Relaxed surfaces of Nb2Sn2AlInMo2Mn8 (P4/mmm)

Miller indices refer to the conventional cell with roughly a = 6.3 Å, c = 6.4 Å. A slab's termination, or an adsorbate's site, needn't be the most stable one. Unless it was free, the lattice is the bulk crystal's, which may come from another functional.

A (001) slab (2 Al, 2 In, 16 Mn, 4 Mo, 4 Nb and 4 Sn atoms, net moment 46.9 μB), relaxed in r2SCAN with the first 16 atoms held:
32
Lattice="6.3135 0 0 0 6.3135 0 0 0 25.936" pbc="T T F"
Mn 1.537 1.537 10.454
Mn 4.776 1.537 10.454
Mn 1.537 4.776 10.454
Mn 4.776 4.776 10.454
Nb 0 0 12.13
Sn 3.157 0 12.13
Sn 0 3.157 12.13
Nb 3.157 3.157 12.13
Mn 1.537 1.537 13.806
Mn 4.776 1.537 13.806
Mn 1.537 4.776 13.806
Mn 4.776 4.776 13.806
Al 0 0 15.338
Mo 3.157 0 15.338
Mo 0 3.157 15.338
In 3.157 3.157 15.338
Mn 1.497 1.497 7.364
Mn 4.816 1.497 7.364
Mn 1.497 4.816 7.364
Mn 4.816 4.816 7.364
Mo 3.157 0 8.915
Mo 0 3.157 8.915
In 3.157 3.157 8.87
Al 0 0 8.963
Mn 1.538 1.538 16.892
Mn 4.775 1.538 16.892
Mn 1.538 4.775 16.892
Mn 4.775 4.775 16.892
Nb 0 0 18.404
Nb 3.157 3.157 18.41
Sn 3.157 0 18.568
Sn 0 3.157 18.568

A (100) slab (2 Al, 2 In, 16 Mn, 4 Mo, 4 Nb and 4 Sn atoms, net moment 46.1 μB), relaxed in r2SCAN with the first 16 atoms held:
32
Lattice="6.3135 0 0 0 6.4159 0 0 0 25.7877" pbc="T T F"
Mn 1.537 1.676 10.465
Mn 4.776 1.676 10.465
Mn 1.537 4.74 10.465
Mn 4.776 4.74 10.465
Sn 0 0 12.084
Nb 3.157 0 12.084
Mo 0 3.208 12.084
In 3.157 3.208 12.084
Mn 1.537 1.676 13.704
Mn 4.776 1.676 13.704
Mn 1.537 4.74 13.704
Mn 4.776 4.74 13.704
Nb 0 0 15.241
Sn 3.157 0 15.241
Al 0 3.208 15.241
Mo 3.157 3.208 15.241
Mn 1.526 1.707 7.362
Mn 4.788 1.707 7.362
Mn 1.526 4.709 7.362
Mn 4.788 4.709 7.362
Nb 0 0 8.917
Sn 3.157 0 8.879
Al 0 3.208 8.943
Mo 3.157 3.208 8.922
Mn 1.572 1.679 16.823
Mn 4.741 1.679 16.823
Mn 1.572 4.737 16.823
Mn 4.741 4.737 16.823
Mo 0 3.208 18.184
Nb 3.157 0 18.312
Sn 0 0 18.451
In 3.157 3.208 18.583

A (101) slab (3 Al, 3 In, 24 Mn, 6 Mo, 6 Nb and 6 Sn atoms, net moment 70.5 μB), relaxed in r2SCAN with the first 16 atoms held:
48
Lattice="6.3135 0 0 0 9.0013 0 0 0 26.131" pbc="T T F"
Mn 1.537 0.261 11.932
Mn 4.776 0.261 11.932
Al 0 2.431 11.911
Mo 3.157 2.431 11.911
Mn 1.537 4.602 11.89
Mn 4.776 4.602 11.89
Sn 0 6.932 11.911
Nb 3.157 6.932 11.911
Mn 1.537 2.445 14.082
Mn 4.776 2.445 14.082
Mo 0 0.217 14.161
In 3.157 0.217 14.161
Nb 0 4.718 14.161
Sn 3.157 4.718 14.161
Mn 1.537 6.991 14.241
Mn 4.776 6.991 14.241
Mn 1.664 0.032 7.263
Mn 4.649 0.032 7.263
Sn 0 2.373 7.293
Mn 1.636 4.704 7.314
Mn 4.678 4.704 7.314
Nb 3.157 2.379 7.512
Al 0 6.865 7.489
Mo 3.157 6.872 7.605
Nb 0 0.15 9.62
Mn 1.567 6.885 9.624
Mn 4.747 6.885 9.624
Sn 3.157 0.177 9.7
Mn 1.52 2.43 9.704
Mn 4.793 2.43 9.704
In 3.157 4.636 9.691
Mo 0 4.652 9.654
Mn 1.527 0.159 16.42
Mn 4.786 0.159 16.42
Sn 0 2.5 16.369
Nb 3.157 2.486 16.432
Al 0 6.971 16.372
Mo 3.157 6.996 16.417
Mn 1.591 4.821 16.456
Mn 4.723 4.821 16.456
Mo 0 4.795 18.453
Nb 0 0.197 18.59
Mn 1.452 6.974 18.598
Mn 4.862 6.974 18.598
Sn 3.157 0.24 18.752
Mn 1.479 2.548 18.786
Mn 4.835 2.548 18.786
In 3.157 4.778 18.841

A (110) slab (3 Al, 3 In, 24 Mn, 6 Mo, 6 Nb and 6 Sn atoms, net moment 69.2 μB), relaxed in r2SCAN with the first 16 atoms held:
48
Lattice="6.4159 0 0 0 8.9287 0 0 0 25.9988" pbc="T T F"
Sn 0 2.232 11.912
Mo 3.208 2.232 11.912
Mn 1.676 4.464 11.854
Mn 4.74 4.464 11.854
Sn 0 6.697 11.912
Mo 3.208 6.697 11.912
Mn 1.676 0 11.97
Mn 4.74 0 11.97
Nb 0 0 14.144
Al 3.208 0 14.144
Mn 1.676 2.174 14.144
Mn 4.74 2.174 14.144
Nb 0 4.464 14.144
In 3.208 4.464 14.144
Mn 1.676 6.754 14.144
Mn 4.74 6.754 14.144
Mn 1.743 0 7.265
Mn 4.673 0 7.265
Sn 0 2.244 7.322
Sn 0 6.684 7.322
Mn 1.779 4.464 7.406
Mn 4.637 4.464 7.406
Mo 3.208 2.272 7.665
Mo 3.208 6.657 7.665
Nb 0 4.464 9.644
Nb 0 0 9.652
In 3.208 0 9.702
Mn 1.642 2.29 9.67
Mn 4.774 2.29 9.67
Al 3.208 4.464 9.698
Mn 1.642 6.639 9.67
Mn 4.774 6.639 9.67
Sn 0 2.191 16.311
Sn 0 6.738 16.311
Mn 1.712 0 16.396
Mn 4.704 0 16.396
Mo 3.208 2.243 16.398
Mn 1.576 4.464 16.42
Mn 4.84 4.464 16.42
Mo 3.208 6.686 16.398
Nb 0 0 18.543
Al 3.208 4.464 18.465
Mn 1.573 2.271 18.604
Mn 4.843 2.271 18.604
Nb 0 4.464 18.579
Mn 1.573 6.658 18.604
Mn 4.843 6.658 18.604
In 3.208 0 18.803
